Relaxed point defects in Ca9Sn3O2 (P-3m1)

Each is one defect in a periodic cell, named by the atoms that it adds and removes. Nearby atoms may have rearranged, and its site needn't be the most stable one. Unless it was free, the lattice is the bulk crystal's, which may come from another functional.

One interstitial H atom (Ca36HO8Sn12, atomic moments summing to 0.3 μB), relaxed in r2SCAN:
57
Lattice="-6.9024 0 8.4565 -6.9024 0 -8.4565 0 -11.9553 0" pbc="T T T"
O -6.908 -7.998 -7.097
Ca -6.907 -9.952 -5.697
Ca -8.599 -7.03 -5.723
Ca -5.218 -7.025 -5.7
Ca -8.665 -1.061 -5.699
Ca -5.14 -1.057 -5.693
Sn -6.939 -4.015 -5.638
Ca -8.665 -10.967 -2.789
Ca -5.136 -10.969 -2.788
Ca -10.349 -8.032 -2.767
Sn -6.911 -8.008 -2.841
Ca -3.452 -8.03 -2.793
Ca -8.584 -4.992 -2.754
Ca -5.206 -4.993 -2.78
Ca -6.902 -2.065 -2.784
Sn -10.341 -2.049 -2.836
Sn -3.435 -2.023 -2.832
O -10.351 -10.003 -1.392
O -3.449 -9.989 -1.4
O -6.904 -4.026 -1.388
Ca -12.072 -9 -0.009
Ca -8.632 -9.002 -0.011
Ca -5.175 -8.993 -0.021
Ca -1.723 -8.99 -0.021
Sn -10.355 -6.009 -0.009
Ca -6.902 -6.012 -0.014
Sn -3.45 -6.012 -0.018
Ca -12.083 -3.033 -0.005
Ca -8.628 -3.032 -0.006
Ca -5.172 -3.021 -0.015
Ca -1.731 -3.024 -0.018
Ca -10.355 -0.043 -0.013
Sn -6.904 -0.032 -0.013
Ca -3.45 -0.027 -0.015
O -6.899 -7.997 1.361
O -10.354 -2.037 1.373
O -3.452 -2.022 1.365
Ca -5.22 -7.031 2.729
Ca -3.457 -3.992 2.738
Sn -10.367 -9.998 2.806
Ca -6.901 -9.957 2.756
Sn -3.463 -9.977 2.81
Ca -8.597 -7.03 2.753
Ca -10.353 -3.993 2.767
Sn -6.895 -4.014 2.816
Ca -8.669 -1.054 2.762
Ca -5.138 -1.059 2.761
H -3.45 -6.012 4.215
Sn -6.87 -8.009 5.612
Ca -8.663 -10.968 5.667
Ca -5.139 -10.962 5.673
Ca -8.587 -4.999 5.674
Ca -5.205 -4.994 5.696
Ca -6.897 -2.069 5.67
O -6.896 -4.026 7.069
Ca -6.902 -6.012 8.442
Sn -6.903 -0.031 8.444

One interstitial H atom (Ca72HO16Sn24, charge +1), relaxed in r2SCAN:
113
Lattice="-6.9024 -11.9553 0 -13.8048 0 0 0 0 -16.9131" pbc="T T T"
Sn -10.355 -5.976 -16.87
Sn -3.452 -5.973 -16.901
Sn -6.9 -0.001 -16.901
Sn -0.002 -0.001 -16.902
O -13.801 -7.966 -15.528
O -6.904 -7.967 -15.528
O -10.353 -1.995 -15.527
O -3.45 -1.991 -15.519
Ca -12.138 -7.008 -14.161
Ca -8.56 -7.01 -14.166
Ca -10.352 -3.911 -14.164
Sn -17.259 -9.964 -14.088
Ca -13.807 -9.919 -14.142
Sn -10.355 -9.929 -14.076
Ca -6.9 -9.919 -14.142
Ca -15.492 -6.999 -14.144
Ca -5.212 -6.994 -14.138
Sn -13.776 -4.006 -14.075
Sn -6.938 -4.007 -14.076
Ca -3.45 -3.941 -14.133
Ca -12.036 -1.015 -14.142
Ca -8.664 -1.013 -14.138
Ca -5.135 -1.017 -14.133
Ca -1.761 -1.015 -14.132
H -10.354 -5.977 -12.683
Sn -13.769 -7.948 -11.291
Sn -6.93 -7.949 -11.292
Sn -10.351 -2.025 -11.291
Sn -3.447 -1.991 -11.279
Ca -18.945 -10.939 -11.236
Ca -15.572 -10.937 -11.234
Ca -12.042 -10.941 -11.229
Ca -8.67 -10.94 -11.226
Ca -17.256 -8.014 -11.234
Ca -10.355 -8.043 -11.204
Ca -15.494 -4.961 -11.23
Ca -5.214 -4.955 -11.224
Ca -12.146 -4.944 -11.201
Ca -8.568 -4.947 -11.206
Ca -13.807 -2.035 -11.225
Ca -6.899 -2.035 -11.225
O -17.256 -9.964 -9.849
O -10.353 -9.96 -9.84
O -13.802 -3.987 -9.839
O -6.905 -3.988 -9.84
Sn -20.704 -11.954 -8.465
Sn -13.807 -11.953 -8.467
Ca -10.353 -11.954 -8.455
Ca -18.98 -8.968 -8.45
Ca -15.53 -8.966 -8.452
Sn -17.255 -5.981 -8.466
Sn -10.352 -5.978 -8.497
Ca -5.178 -2.989 -8.454
Ca -1.725 -2.989 -8.455
Ca -10.353 0.001 -8.451
Ca -12.081 -8.971 -8.447
Ca -8.625 -8.97 -8.448
Ca -13.809 -5.977 -8.447
Ca -6.896 -5.977 -8.448
Ca -12.082 -2.983 -8.448
Ca -8.625 -2.985 -8.448
O -13.803 -7.969 -7.072
O -6.9 -7.969 -7.072
O -10.352 -1.991 -7.072
O -3.45 -1.991 -7.074
Ca -13.807 -9.918 -5.681
Ca -6.9 -9.917 -5.68
Ca -15.487 -6.999 -5.681
Ca -12.12 -6.995 -5.678
Ca -8.578 -7 -5.681
Ca -5.212 -6.995 -5.678
Ca -10.353 -3.934 -5.68
Ca -3.451 -3.941 -5.685
Ca -12.034 -1.016 -5.681
Ca -8.665 -1.013 -5.679
Ca -5.133 -1.018 -5.685
Ca -1.761 -1.014 -5.683
Sn -17.26 -9.964 -5.635
Sn -10.357 -9.962 -5.64
Sn -13.807 -3.987 -5.641
Sn -6.907 -3.987 -5.641
Ca -18.946 -10.94 -2.772
Ca -15.573 -10.936 -2.77
Ca -12.042 -10.941 -2.775
Ca -8.673 -10.938 -2.774
Ca -17.256 -8.014 -2.77
Sn -13.799 -7.967 -2.814
Ca -10.353 -8.021 -2.775
Sn -6.9 -7.967 -2.813
Ca -15.495 -4.96 -2.776
Ca -12.128 -4.955 -2.774
Ca -8.587 -4.959 -2.777
Ca -5.219 -4.955 -2.774
Ca -13.806 -2.037 -2.774
Sn -10.349 -1.992 -2.814
Ca -6.899 -2.037 -2.774
Sn -3.447 -1.991 -2.819
O -17.256 -9.963 -1.38
O -10.354 -9.963 -1.382
O -13.806 -3.985 -1.382
O -6.903 -3.985 -1.383
Ca -15.529 -8.965 0
Ca -12.081 -8.969 -0.006
Ca -8.625 -8.971 -0.006
Ca -5.177 -8.966 0.001
Ca -13.81 -5.977 -0.007
Ca -6.897 -5.977 -0.007
Ca -12.082 -2.984 -0.006
Ca -8.626 -2.984 -0.007
Ca -5.176 -2.988 -0.002
Ca -1.727 -2.987 -0.004
Ca -10.353 -0.001 0
Ca -3.451 0 -0.003

One Ca vacancy (Ca53O12Sn18, net moment 0.1 μB), relaxed in r2SCAN:
83
Lattice="-10.3536 -5.9776 0 10.3536 -5.9776 0 0 0 16.9131" pbc="T T T"
Sn -0.015 -11.931 0.015
Ca 1.703 -8.954 0.046
Sn 3.422 -5.976 0.015
Ca 6.869 -5.943 0.036
Ca 1.679 -2.977 0.036
Ca -1.813 -8.832 0.162
Ca -0.16 -5.969 0.162
O 0.069 -8.01 1.312
O -6.879 -7.955 1.378
O -3.453 -2.02 1.378
Ca -5.093 -7.071 2.665
Ca 5.156 -7.091 2.749
Ca -8.537 -6.898 2.749
Ca -3.325 -4.009 2.665
Ca -0.211 -9.71 2.845
Ca 8.568 -6.982 2.761
Ca 1.402 -6.918 2.845
Sn 6.808 -4.088 2.842
Sn -6.853 -4.014 2.842
Sn 0.043 -3.852 2.842
Ca 3.428 -3.929 2.761
Ca -3.321 -8.093 5.588
Sn -6.848 -7.958 5.624
Ca -1.554 -5.033 5.588
Sn -3.434 -2.046 5.624
Ca 1.777 -10.909 5.687
Ca 3.433 -8.04 5.687
Ca -5.214 -4.96 5.689
Ca 5.264 -4.977 5.662
Ca 0.039 -2.07 5.662
Sn 0.048 -7.998 5.754
Ca 8.605 -5.033 5.758
Ca 1.759 -4.936 5.758
O -6.884 -3.996 7.074
O 0.027 -4 7.053
O 6.928 -4.001 7.053
Ca -5.163 -8.952 8.411
Ca -6.893 -5.981 8.45
Sn -3.43 -5.99 8.405
Ca -5.169 -2.995 8.45
Ca -1.731 -3.008 8.411
Ca -1.715 -8.965 8.469
Ca 1.738 -8.974 8.493
Ca 0.004 -5.987 8.469
Sn 3.471 -5.978 8.464
Ca 6.893 -5.982 8.483
Ca 1.725 -2.978 8.483
Sn 0.01 -0.017 8.464
O -6.895 -7.97 9.833
O -3.448 -2 9.833
O 0.004 -7.973 9.87
Ca -8.566 -6.987 11.231
Ca -5.204 -7.015 11.209
Ca -1.68 -7 11.239
Ca 5.219 -7.021 11.231
Ca -3.429 -3.941 11.209
Ca 3.452 -3.934 11.23
Ca -1.77 -1.022 11.23
Ca -0.013 -9.906 11.252
Ca 1.67 -6.991 11.252
Sn -6.901 -3.986 11.269
Sn 0.004 -3.982 11.272
Sn 6.901 -3.99 11.272
Sn -0.016 -7.961 14.104
Sn 6.896 -7.95 14.079
Ca 5.227 -4.963 14.134
Ca -5.239 -4.945 14.105
Ca 0.009 -2.045 14.134
Sn 3.431 -1.997 14.079
Ca -1.759 -10.895 14.228
Ca 1.755 -10.918 14.17
Ca -3.454 -8.008 14.165
Ca 3.43 -8.016 14.17
Ca -1.694 -4.96 14.165
Ca 1.653 -4.984 14.228
O 3.444 -9.959 15.511
O -0.031 -3.964 15.548
O 6.868 -3.969 15.548
Sn -3.52 -5.938 16.826
Ca -6.888 -5.968 16.893
Ca -5.178 -3.006 16.893
Ca 5.104 -3.013 16.86
Ca -1.741 -2.913 16.86
